Relaxed crystal structures

Ag2CdZn3Ga2S8 (P1), relaxed in HSE06:
{"group": "P1", "cell": {"a": 6.442, "b": 6.72, "c": 7.957, "alpha": 90.14, "beta": 90.03, "gamma": 89.9}, "sites": [["Ag", "1a", 0, 0, 0], ["Ag", "1a", 0.4897, 0.3196, 0.5124], ["Cd", "1a", 0.9921, 0.4978, 0.2594], ["Zn", "1a", 0.4911, 0.8397, 0.2544], ["Zn", "1a", 0.4893, 0.832, 0.7575], ["Zn", "1a", 0.9909, 0.4973, 0.7565], ["Ga", "1a", 0.4916, 0.3431, 1.002], ["Ga", "1a", 0.9876, 0.9862, 0.5124], ["S", "1a", 0.3443, 0.9638, 0.5075], ["S", "1a", 0.3569, 0.5047, 0.774], ["S", "1a", 0.3858, 0.5032, 0.2404], ["S", "1a", 0.3935, 0.0131, 0.0048], ["S", "1a", 0.8454, 0.352, 0.9933], ["S", "1a", 0.8559, 0.8512, 0.2728], ["S", "1a", 0.8567, 0.8223, 0.7397], ["S", "1a", 0.8867, 0.3112, 0.5216]]}

AgZnGaS3 (C2221), relaxed in HSE06:
{"group": "C222_1", "cell": {"a": 15.958, "b": 5.739, "c": 5.532}, "sites": [["Ag", "4a", 0.4127, 0, 0], ["Zn", "4a", 0.7524, 0, 0], ["Ga", "4a", 0.0834, 0, 0], ["S", "4b", 0, 0.7823, 0.25], ["S", "8c", 0.8297, 0.2327, 0.2757]]}

Ag2GaBS4 (I-4), relaxed in HSE06:
{"group": "I-4", "cell": {"a": 5.616, "c": 9.58}, "sites": [["Ag", "2a", 0, 0, 0], ["Ag", "2c", 0, 0.5, 0.25], ["Ga", "2b", 0, 0, 0.5], ["B", "2d", 0, 0.5, 0.75], ["S", "8g", 0.1838, 0.2809, 0.6372]]}

CdGa4Sb4Se (R3m), relaxed in HSE06:
{"group": "R3m", "cell": {"a": 4.34, "c": 53.317}, "sites": [["Cd", "3a", 0, 0, 0], ["Ga", "3a", 0, 0, 0.1981], ["Ga", "3a", 0, 0, 0.3986], ["Ga", "3a", 0, 0, 0.5979], ["Ga", "3a", 0, 0, 0.7982], ["Sb", "3a", 0, 0, 0.1481], ["Sb", "3a", 0, 0, 0.5479], ["Sb", "3a", 0, 0, 0.7482], ["Sb", "3a", 0, 0, 0.9478], ["Se", "3a", 0, 0, 0.3527]]}

CdGa4Sb4Se (Cm), relaxed in HSE06:
{"group": "Cm", "cell": {"a": 14.379, "b": 4.336, "c": 10.639, "beta": 119.1}, "sites": [["Cd", "2a", 0, 0, 0], ["Ga", "2a", 0.7926, 0, 0.1879], ["Ga", "2a", 0.5992, 0, 0.3909], ["Ga", "2a", 0.3995, 0, 0.5862], ["Ga", "2a", 0.1927, 0, 0.7851], ["Se", "2a", 0.609, 0, 0.162], ["Sb", "2a", 0.3955, 0, 0.3334], ["Sb", "2a", 0.1994, 0, 0.538], ["Sb", "2a", -0.0047, 0, 0.7344], ["Sb", "2a", 0.7877, 0, 0.9375]]}
